Relaxed surfaces of MgBaO2 (P3121)

Miller indices refer to the conventional cell with roughly a = 5.9 Å, c = 6.7 Å. A slab's termination, or an adsorbate's site, needn't be the most stable one. Unless it was free, the lattice is the bulk crystal's, which may come from another functional.

A (11-22) slab (15 Ba, 15 Mg and 30 O atoms), relaxed in r2SCAN with the first 23 atoms held:
60
Lattice="8.9684 0 0 0 10.2209 0 0 0 26.7783" pbc="T T F"
Mg 7.073 5.11 11.329
O 5.199 5.779 11.353
Mg 3.969 7.281 11.46
Ba 8.299 1.765 11.637
O 1.769 2.92 11.857
O 2.176 7.301 12.213
Mg 0.332 8.05 12.201
O 5.051 8.698 12.344
Ba 4.662 3.346 12.378
O 7.301 4.442 13.189
Ba 0.956 5.11 13.198
O 6.339 1.523 13.469
Mg 5.132 0 13.551
O 3.258 0.668 13.574
Mg 2.028 2.171 13.682
Ba 6.357 6.875 13.859
O 8.796 8.03 14.079
O 0.234 2.191 14.435
Mg 7.359 2.94 14.423
O 3.109 3.588 14.566
Ba 2.721 8.456 14.599
Ba 7.983 0 15.42
O 5.36 9.553 15.411
Ba 8.866 3.414 8.036
O 8.541 8.5 8.368
O 1.927 4.531 8.861
Ba 4.411 5.291 8.957
O 1.007 1.625 9.14
Mg 8.861 10.217 9.156
Ba 1.175 7.036 9.388
O 7.044 0.73 9.492
Mg 5.915 2.199 9.475
O 3.81 7.677 9.551
O 6.987 3.787 9.814
Ba 6.533 8.413 9.949
O 4.13 2.482 9.961
Mg 2.238 2.93 9.958
Ba 2.901 10.192 10.923
O 0.414 9.637 11.057
O 8.256 6.647 11.261
O 4.348 6.626 15.57
Mg 3.159 5.135 15.77
O 1.296 5.805 15.813
Mg 0.047 7.301 15.945
Ba 4.431 1.746 15.954
O 6.849 2.976 16.305
O 7.183 7.15 16.48
Mg 5.419 8.014 16.643
Ba 0.787 3.328 16.738
O 1.186 8.767 16.844
O 3.252 4.495 17.685
Mg 1.234 0.201 17.819
O 8.545 1.107 17.826
O 2.57 1.556 17.819
Ba 5.901 5.297 17.811
Mg 6.945 2.055 18.036
Ba 2.475 6.936 18.317
O 4.674 7.495 18.352
Mg 3.642 2.887 18.673
O 5.483 2.777 18.931

A (10-10) slab (12 Ba, 12 Mg and 24 O atoms), relaxed in r2SCAN:
48
Lattice="6.7535 0 0 0 11.8021 0 0 0 26.0209" pbc="T T F"
Ba 1.229 10.365 7.99
O 3.441 0.024 8.602
Mg 4.173 10.06 8.554
O 2.864 8.681 8.751
O 5.876 9.61 9.105
O 5.263 3.842 9.606
Ba 5.624 1.392 9.655
Ba 5.715 6.886 9.778
Mg 2.385 1.036 10.061
Mg 2.215 7.354 10.105
O 1.284 5.667 10.175
O 1.22 11.347 10.287
O 1.103 2.479 10.724
Mg 0.086 4.186 10.684
Mg 6.679 10.058 10.857
Ba 3.351 4.075 11.174
O 0.879 8.421 11.168
O 3.728 7.248 11.436
O 3.701 1.376 11.469
Ba 3.141 9.84 11.573
O 5.867 5.114 12.238
O 5.787 11.053 12.241
Mg 4.502 0.533 13.01
Ba 1.126 1.076 13.01
Mg 4.502 6.338 13.01
Ba 1.126 6.593 13.01
O 3.137 5.114 13.783
O 3.218 11.053 13.78
Ba 5.864 9.84 14.448
O 5.304 1.376 14.552
O 5.276 7.248 14.585
Ba 5.654 4.075 14.847
O 1.372 8.421 14.853
Mg 2.325 10.058 15.164
O 1.148 2.479 15.297
Mg 2.165 4.186 15.337
O 1.031 11.347 15.734
O 0.967 5.667 15.846
Mg 0.036 7.354 15.916
Mg 6.62 1.036 15.96
Ba 3.29 6.886 16.243
Ba 3.381 1.392 16.366
O 3.741 3.842 16.415
O 3.129 9.61 16.916
O 6.14 8.681 17.269
O 5.564 0.024 17.419
Mg 4.832 10.06 17.467
Ba 1.022 10.365 18.031

A (11-21) slab (24 Ba, 24 Mg and 48 O atoms), relaxed in r2SCAN with the first 36 atoms held:
96
Lattice="8.9684 0 0 2.6799 16.7983 0 0 0 26.615" pbc="T T F"
O 1.582 3.269 11.594
O 7.406 11.668 11.594
O 6.954 6.803 11.721
Ba 4.06 7.475 11.743
O 3.809 15.202 11.721
Ba 9.884 15.874 11.743
O 4.565 0.387 12.119
O 1.421 8.786 12.119
O 7.469 3.706 12.336
O 4.605 4.878 12.278
O 4.325 12.105 12.336
O 10.429 13.277 12.278
Ba 1.942 0.801 12.644
Ba 7.766 9.2 12.644
Mg 2.812 4.269 12.72
Mg 8.636 12.668 12.72
Mg 6.449 5.325 12.88
Mg 3.304 13.724 12.88
O 1.73 5.832 13.307
O 7.554 14.231 13.307
Ba 5.509 2.399 13.642
Ba 2.365 10.798 13.642
Mg 1.649 7.717 13.781
Mg 7.473 16.116 13.781
O 3.523 8.142 14.297
O 9.347 16.541 14.297
O 3.071 3.276 14.425
Ba 9.146 3.949 14.447
O 8.895 11.676 14.425
Ba 6.001 12.348 14.447
O 6.507 5.26 14.823
O 3.362 13.659 14.823
O 3.586 0.179 15.039
O 0.723 1.352 14.982
O 9.41 8.578 15.039
O 6.547 9.751 14.982
Ba 4.426 10.049 8.377
Mg 3.698 6.761 8.54
Ba 7.293 1.245 8.598
Mg 9.421 14.842 8.616
O 9.289 13.018 8.747
O 5.489 6.832 8.802
O 11.154 15.591 8.815
Ba 8.035 11.073 9.088
Ba 2.211 2.644 9.182
O 4.864 2.333 9.287
O 8.403 3.531 9.349
O 2.283 10.312 9.273
O 5.297 12.067 9.342
O 8.29 16.044 9.528
O 2.322 7.075 9.665
O 2.529 0.332 9.807
O 8.471 8.541 9.767
Ba 6.03 4.412 9.948
Ba 2.603 12.793 9.891
Mg 6.707 7.855 9.999
Mg 3.499 16.278 10.045
Mg 10.352 8.836 10.129
Mg 4.429 0.628 10.172
O 5.542 9.334 10.598
O 8.66 0.939 10.792
Ba 6.29 14.352 10.82
Ba 9.34 5.943 10.953
Mg 8.683 2.812 11.148
Mg 5.529 11.227 11.121
Ba 9.8 14.017 15.239
Ba 3.9 5.574 15.36
Mg 7.868 0.766 15.48
Mg 4.698 9.166 15.457
Mg 2.55 1.76 15.556
Mg 8.323 10.32 15.623
O 6.764 2.319 16.033
O 3.765 10.791 16.08
Ba 7.276 7.297 16.324
Mg 3.627 12.671 16.546
Ba 4.344 15.628 16.531
Mg 6.806 4.203 16.564
O 8.775 4.471 17.035
O 5.532 13.131 17.052
Ba 5.075 0.572 17.159
Ba 1.906 8.823 17.238
O 4.889 8.299 17.287
O 7.924 11.338 17.277
O 10.833 16.742 17.309
O 2.551 1.361 17.471
Mg 7.407 13.19 17.501
O 5.604 5.281 17.552
O 2.458 13.764 17.566
O 8.377 14.818 17.63
O 2.631 6.303 17.673
Mg 9.76 5.89 17.884
Ba 9.294 2.128 18.015
Ba 5.734 10.561 18.022
Mg 10.226 15.082 18.045
Mg 4.446 6.605 18.11
O 8.936 7.573 18.076

A (01-12) slab (12 Ba, 12 Mg and 24 O atoms), relaxed in r2SCAN:
48
Lattice="5.901 0 0 0 12.2506 0 0 0 26.8207" pbc="T T F"
O 3.28 2.551 8.27
O 0.769 10.813 8.558
Ba 1.946 4.478 8.845
Ba 1.95 0.691 9.123
Mg 4.956 10.432 9.136
Ba 2.009 8.881 9.3
O 4.407 5.13 9.366
O 4.651 8.553 9.38
Mg 4.567 3.157 9.541
Mg 5.234 6.777 9.509
O 0.469 2.747 10.217
O 3.708 11.204 10.35
O 0.945 6.627 10.551
O 3.507 2.973 11.286
Mg 1.702 2.484 11.759
O 1.69 9.272 11.869
Mg 2.489 11.052 11.919
O 1.63 0.523 12.08
Ba 4.869 0.89 12.059
Ba 5.045 4.856 12.066
Ba 4.934 8.99 12.123
Mg 1.755 7.314 12.205
O 3.47 6.913 13.058
O 0.808 3.167 13.365
O 3.758 10.865 13.455
O 0.519 7.119 13.763
Mg 4.705 6.718 14.615
O 4.581 1.258 14.741
Ba 1.984 5.043 14.698
Ba 1.919 0.891 14.761
Ba 2.094 9.176 14.755
Mg 5.44 2.98 14.901
O 4.641 4.76 14.952
Mg 4.653 11.548 15.062
O 0.556 11.059 15.535
O 3.895 7.405 16.269
O 0.757 2.828 16.47
O 3.42 11.286 16.604
Mg 2.284 7.255 17.312
Mg 1.617 10.875 17.28
O 1.7 5.48 17.441
Ba 4.96 5.151 17.52
O 1.457 8.903 17.454
Ba 4.901 1.091 17.698
Mg 2.005 3.6 17.685
Ba 4.897 9.554 17.976
O 3.719 3.219 18.263
O 0.329 11.481 18.551

A (10-14) slab (21 Ba, 21 Mg and 42 O atoms), relaxed in r2SCAN:
84
Lattice="5.901 0 0 0 21.5285 0 0 0 27.9987" pbc="T T F"
O 0.406 9.486 8.9
Ba 5.002 14.172 9.14
Ba 5.493 7.166 9.245
O 4.033 2.227 9.289
Ba 4.801 21.436 9.272
O 3.231 19.359 9.439
Mg 4.737 3.953 9.47
Mg 4.714 18.218 9.546
Mg 4.924 10.458 9.682
O 1.397 14.344 9.81
O 0.584 4.55 9.926
O 3.894 12.017 9.964
O 3.703 5.418 10.216
O 4.631 16.45 10.162
O 0.362 19.085 10.249
Ba 1.775 16.705 10.619
Mg 1.888 20.3 10.583
Ba 2.073 2.41 10.815
Mg 1.918 5.579 10.947
Ba 1.996 9.709 10.909
Mg 2.473 13.138 10.855
O 4.554 9.412 11.281
O 0.524 0.284 11.37
O 0.948 7.25 11.373
O 3.356 21.287 11.506
O 3.745 14.194 12.016
Mg 4.589 15.934 12.086
O 1.641 12.002 12.233
Mg 4.776 0.822 12.368
Ba 5.086 4.901 12.488
Mg 5.578 8.297 12.478
Ba 4.937 19.23 12.502
Ba 4.834 11.935 12.627
O 1.836 4.709 12.751
O 3.968 2.508 12.857
O 0.391 16.376 12.951
O 3.363 17.18 13.062
O 0.924 9.375 13.6
Ba 2.057 0.053 13.866
O 4.8 7.168 13.854
Mg 2.724 3.531 13.999
Mg 1.678 11.119 14.012
Ba 1.941 14.295 13.999
Mg 1.678 17.471 13.987
Ba 2.057 7.009 14.132
O 4.8 21.423 14.145
O 0.924 19.216 14.399
O 3.363 11.411 14.936
O 0.391 12.215 15.048
O 3.968 4.554 15.142
O 1.836 2.353 15.248
Ba 4.834 16.656 15.371
Ba 5.086 2.161 15.511
Ba 4.937 9.361 15.496
Mg 5.578 20.293 15.521
Mg 4.776 6.24 15.631
O 1.641 16.588 15.766
Mg 4.589 12.656 15.913
O 3.745 14.396 15.983
O 3.356 7.304 16.493
O 0.524 6.778 16.628
O 0.948 21.34 16.626
O 4.554 19.178 16.718
Mg 1.918 1.483 17.051
Mg 2.473 15.452 17.143
Ba 1.996 18.881 17.089
Ba 2.073 4.652 17.184
Mg 1.888 8.29 17.416
Ba 1.775 11.886 17.38
O 0.362 9.505 17.75
O 3.703 1.644 17.783
O 4.631 12.14 17.837
O 3.894 16.574 18.035
O 0.584 2.512 18.073
O 1.397 14.247 18.188
Mg 4.924 18.133 18.316
Mg 4.737 3.109 18.528
Mg 4.714 10.372 18.453
O 3.231 9.231 18.56
O 4.033 4.835 18.71
Ba 4.801 7.154 18.727
Ba 5.493 21.424 18.754
Ba 5.002 14.418 18.859
O 0.406 19.104 19.099

A (11-22) slab (30 Ba, 30 Mg and 60 O atoms), relaxed in r2SCAN with the first 42 atoms held:
120
Lattice="10.2209 0 0 0 17.9368 0 0 0 26.9431" pbc="T T F"
Mg 7.281 4.999 11.46
Mg 7.281 13.968 11.46
Ba 1.765 0.67 11.637
Ba 1.765 9.638 11.637
O 2.92 7.2 11.857
O 2.92 16.168 11.857
O 7.301 6.793 12.213
Mg 8.05 8.636 12.201
O 7.301 15.761 12.213
Mg 8.05 17.604 12.201
O 8.698 3.918 12.344
O 8.698 12.886 12.344
Ba 3.346 4.306 12.378
Ba 3.346 13.275 12.378
O 4.442 1.667 13.189
Ba 5.11 8.012 13.198
O 4.442 10.636 13.189
Ba 5.11 16.981 13.198
O 1.523 2.629 13.469
O 1.523 11.598 13.469
Mg 0 3.837 13.551
O 0.668 5.711 13.574
Mg 0 12.805 13.551
O 0.668 14.679 13.574
Mg 2.171 6.941 13.682
Mg 2.171 15.909 13.682
Ba 6.875 2.611 13.859
Ba 6.875 11.579 13.859
O 8.03 0.173 14.079
O 8.03 9.141 14.079
Mg 2.94 1.609 14.423
O 2.191 8.734 14.435
Mg 2.94 10.577 14.423
O 2.191 17.703 14.435
O 3.588 5.859 14.566
Ba 8.456 6.248 14.599
O 3.588 14.828 14.566
Ba 8.456 15.216 14.599
Ba 0 0.985 15.42
O 9.553 3.609 15.411
Ba 0 9.954 15.42
O 9.553 12.577 15.411
Ba 3.388 0.071 8.033
O 8.468 0.4 8.382
Ba 5.311 4.369 8.924
O 4.507 15.962 8.88
Ba 5.191 13.48 9.001
Mg 10.201 0.095 9.145
O 1.595 16.913 9.136
O 4.798 6.641 9.185
Mg 0.296 9.057 9.187
O 0.503 10.944 9.209
O 1.427 7.622 9.26
O 0.728 1.902 9.446
Mg 2.044 12.017 9.424
Ba 7.022 16.726 9.392
Mg 2.197 3.03 9.478
Ba 6.89 7.667 9.468
O 7.704 5.206 9.56
O 7.66 14.032 9.555
O 3.784 1.932 9.809
Ba 8.446 2.427 9.948
Mg 3.013 6.74 9.899
O 2.292 13.83 9.936
O 2.439 4.801 10.001
Mg 2.889 15.682 9.959
O 3.523 11.13 10.208
Ba 8.43 11.456 10.216
Ba 0.072 6.043 10.799
O 9.411 8.774 10.777
Ba 10.214 15.064 10.912
O 9.634 17.544 11.061
O 6.631 9.695 11.22
O 6.668 0.711 11.261
Mg 5.139 1.881 11.294
Mg 5.079 10.874 11.327
O 5.757 3.756 11.394
O 5.748 12.762 11.376
O 6.643 13.574 15.524
O 6.624 4.615 15.723
Mg 5.141 14.755 15.741
Mg 5.083 5.793 15.812
O 5.823 7.627 15.827
O 5.889 16.594 15.784
Mg 7.289 8.905 15.966
Ba 1.76 13.576 15.972
Mg 7.357 17.836 15.963
Ba 1.709 4.427 16.091
O 2.888 2.095 16.281
O 2.964 11.101 16.307
O 7.138 10.743 16.463
Mg 8.015 3.561 16.587
Mg 8.002 12.51 16.638
Ba 3.315 8.213 16.741
O 7.462 1.673 16.753
O 8.725 7.74 16.885
O 8.775 16.756 16.925
Ba 3.516 17.212 16.858
O 4.516 14.613 17.648
Ba 5.019 2.831 17.795
O 4.524 5.732 17.771
O 1.586 6.547 17.83
Mg 0.175 7.801 17.838
O 1.022 9.483 17.813
Ba 5.264 12.022 17.805
O 1.597 15.474 17.865
Mg 0.235 16.772 17.85
Mg 2.014 11.052 18.023
O 0.605 0.72 18.094
Ba 6.997 6.264 18.231
Mg 2.283 1.763 18.271
O 7.458 13.242 18.345
Ba 6.88 15.441 18.342
O 7.949 4.004 18.478
O 3.975 0.833 18.673
O 2.433 3.617 18.715
Mg 2.852 5.414 18.678
Mg 2.91 14.355 18.685
O 2.734 12.512 18.92
Ba 8.705 1.766 18.996

A (02-21) slab (30 Ba, 30 Mg and 60 O atoms), relaxed in r2SCAN with the first 34 atoms held:
120
Lattice="11.8021 0 0 -2.9505 14.4415 0 0 0 27.7494" pbc="T T F"
O 3.444 1.833 11.921
O 9.345 1.833 11.921
Mg 1.697 1.04 12.243
Mg 7.598 1.04 12.243
Mg -0.444 6.019 12.68
Mg 5.457 6.019 12.68
Mg 1.697 10.999 13.117
Mg 7.598 10.999 13.117
O 3.444 10.206 13.438
O 9.345 10.206 13.438
O 0.807 4.95 13.799
O 6.708 4.95 13.799
O -1.3 7.358 13.801
O 4.601 7.358 13.801
Ba -1.019 12.467 13.818
Ba 4.882 12.467 13.818
Ba 4.988 2.861 13.875
Ba 10.889 2.861 13.875
Ba 1.932 7.697 13.932
Ba 7.833 7.697 13.932
O 1.651 12.806 13.948
O 7.552 12.806 13.948
O 0.807 0.772 13.951
O 6.708 0.772 13.951
O 0.493 9.958 14.311
O 6.394 9.958 14.311
Mg -1.253 9.165 14.633
Mg 4.648 9.165 14.633
Mg 2.507 14.144 15.07
Mg 8.408 14.144 15.07
Mg 1.697 4.682 15.507
Mg 7.598 4.682 15.507
O 3.444 3.889 15.828
O 9.345 3.889 15.828
Mg 2.327 4.239 8.299
Mg 4.679 9.192 8.659
Mg -1.15 9.289 8.663
O 6.453 8.636 8.838
O 0.65 8.849 8.815
Ba 10.277 5.514 8.944
O 1.282 5.559 8.934
O 9.867 2.957 9.024
O 3.579 3.091 8.983
Ba 1.846 11.046 9.001
Ba 7.71 10.965 9.021
Ba 8.285 1.152 9.064
Ba 2.11 0.834 9.179
Ba 5.226 5.906 9.231
O -1.559 11.059 9.225
O 7.679 5.623 9.255
O 4.378 10.96 9.291
O 0.711 13.425 9.292
O 6.658 13.406 9.266
O 3.554 7.892 9.471
O 9.511 8.107 9.595
Mg 1.639 7.399 9.658
Mg 7.703 7.5 9.83
Mg -0.562 12.303 10.324
Mg 5.337 12.353 10.28
Mg 4.636 2.851 10.691
Mg 10.65 2.842 10.756
O 0.6 2.11 11.043
O 6.398 2.054 10.98
Ba 7.854 4.317 11.438
O 0.766 11.277 11.419
O 6.668 11.276 11.412
O -1.365 13.703 11.395
Ba 1.907 4.433 11.497
O 4.636 4.673 11.497
O 6.666 7.122 11.539
O 4.569 13.662 11.474
Ba 1.951 14.011 11.535
Ba 7.78 13.981 11.54
O 10.531 4.658 11.558
O 0.913 7.064 11.562
Ba -0.818 9.104 11.569
Ba 5.008 9.164 11.57
O 10.532 1.066 16.188
Ba 1.907 1.288 16.247
Ba -1.072 6.166 16.193
Ba 4.906 6.171 16.232
Ba 2.039 11.039 16.177
Ba 8.044 11.023 16.184
O 3.722 13.046 16.204
O -2.043 13.097 16.189
O 4.636 1.049 16.252
Ba 7.859 1.404 16.307
O 7.506 6.498 16.258
O 3.712 8.927 16.329
O 9.623 8.851 16.34
O 1.599 6.471 16.366
O 0.602 3.618 16.712
O 6.399 3.666 16.772
Mg 10.653 2.879 16.997
Mg 4.637 2.872 17.054
Mg 2.392 7.899 17.422
Mg 8.282 7.769 17.476
Mg 4.746 12.664 17.916
Mg -1.311 12.773 18.088
O 6.535 12.006 18.162
O 0.61 12.312 18.269
O 1.399 9.232 18.438
O 7.686 0.097 18.489
O 9.613 6.684 18.463
O 3.652 6.812 18.482
O 7.319 9.083 18.539
Ba 2.279 14.282 18.531
Ba 2.137 4.912 18.562
O 9.87 2.739 18.728
Ba 8.278 4.536 18.697
Ba 4.787 9.248 18.715
O 1.278 0.174 18.809
Ba 10.284 0.193 18.796
O 3.585 2.641 18.767
Ba -1.13 9.087 18.753
O -2.295 11.32 18.932
O 3.489 11.536 18.912
Mg 7.715 10.86 19.092
Mg 1.709 10.992 19.084
Mg 2.316 1.504 19.438

A (12-32) slab (21 Ba, 21 Mg and 42 O atoms), relaxed in r2SCAN with the first 34 atoms held:
84
Lattice="8.9684 0 0 1.2029 13.5444 0 0 0 28.2507" pbc="T T F"
Ba 7.026 1.947 11.947
O 9.18 3.994 11.914
Ba 1.518 6.364 11.967
Ba 4.908 10.971 12.048
O 4.403 2.446 12.392
Mg 4.461 4.389 12.448
O 6.585 13.063 12.42
O 2.015 10.951 12.72
O 2.301 0.232 12.902
O 6.304 4.962 12.93
Mg 4.175 0.721 13.358
Mg 8.098 4.484 13.511
Ba 5.085 7.262 13.624
O 7.238 9.308 13.591
Ba 8.545 11.678 13.644
Ba 1.764 2.741 13.724
O 3.441 4.833 14.097
O 2.462 7.76 14.069
Mg 2.52 9.704 14.124
O 7.839 2.721 14.397
O 9.328 5.547 14.578
O 4.363 10.276 14.607
Mg 2.233 6.036 15.034
Mg 6.156 9.798 15.187
O 4.094 1.078 15.268
Ba 5.401 3.448 15.321
Ba 3.144 12.576 15.301
Ba 8.791 8.055 15.401
O 9.489 13.075 15.746
Mg 8.344 1.474 15.801
O 1.499 10.147 15.773
O 5.898 8.035 16.073
O 1.219 2.046 16.283
O 7.387 10.861 16.255
O 4.438 2.632 8.292
Ba 2.976 4.393 8.557
Mg 6.149 2.106 8.686
Ba 0.057 0.411 9.011
O 0.58 5.367 9.178
Mg 0.71 7.208 9.278
O 6.309 0.339 9.354
O 1.56 2.344 9.411
O 7.426 3.131 9.614
O 2.384 8.034 9.614
Mg 9.246 3.631 9.998
Ba 3.558 0.936 10.131
O 2.996 12.372 10.12
Mg 4.049 7.518 10.336
Ba 1.271 10.313 10.336
Ba 6.909 5.579 10.442
O 8.542 7.712 10.734
Mg 7.683 12.635 10.804
O 4.035 5.653 10.903
O 7.778 10.732 10.919
O 5.419 8.434 11.251
O 9.451 13.27 11.436
Mg 7.318 8.981 11.582
Mg 2.262 12.769 11.892
Mg 9.278 11.372 16.688
Mg 2.999 1.621 16.91
O 2.182 6.388 16.918
Ba 3.417 8.596 16.904
Ba 9.072 4.393 17.015
Ba 6.842 13.391 17.012
O 6.526 4.891 17.333
O 7.261 1.828 17.474
Mg 6.481 6.832 17.54
O 4.243 2.814 17.719
O 3.891 13.306 17.855
O 8.349 7.512 17.966
Mg 6.071 3.199 18.352
O 9.137 11.925 18.545
Mg 1.171 6.92 18.595
Ba 0.056 0.534 18.683
Ba 7.435 9.75 18.746
Mg 3.995 11.772 18.873
Ba 3.65 4.987 19.099
O 5.623 7.268 19.293
O 2.559 8.05 19.336
O 0.876 5.135 19.362
O 4.906 10.279 19.369
Mg 4.297 8.505 19.833
O 5.94 3.906 20.12
Ba 7.485 5.611 20.352
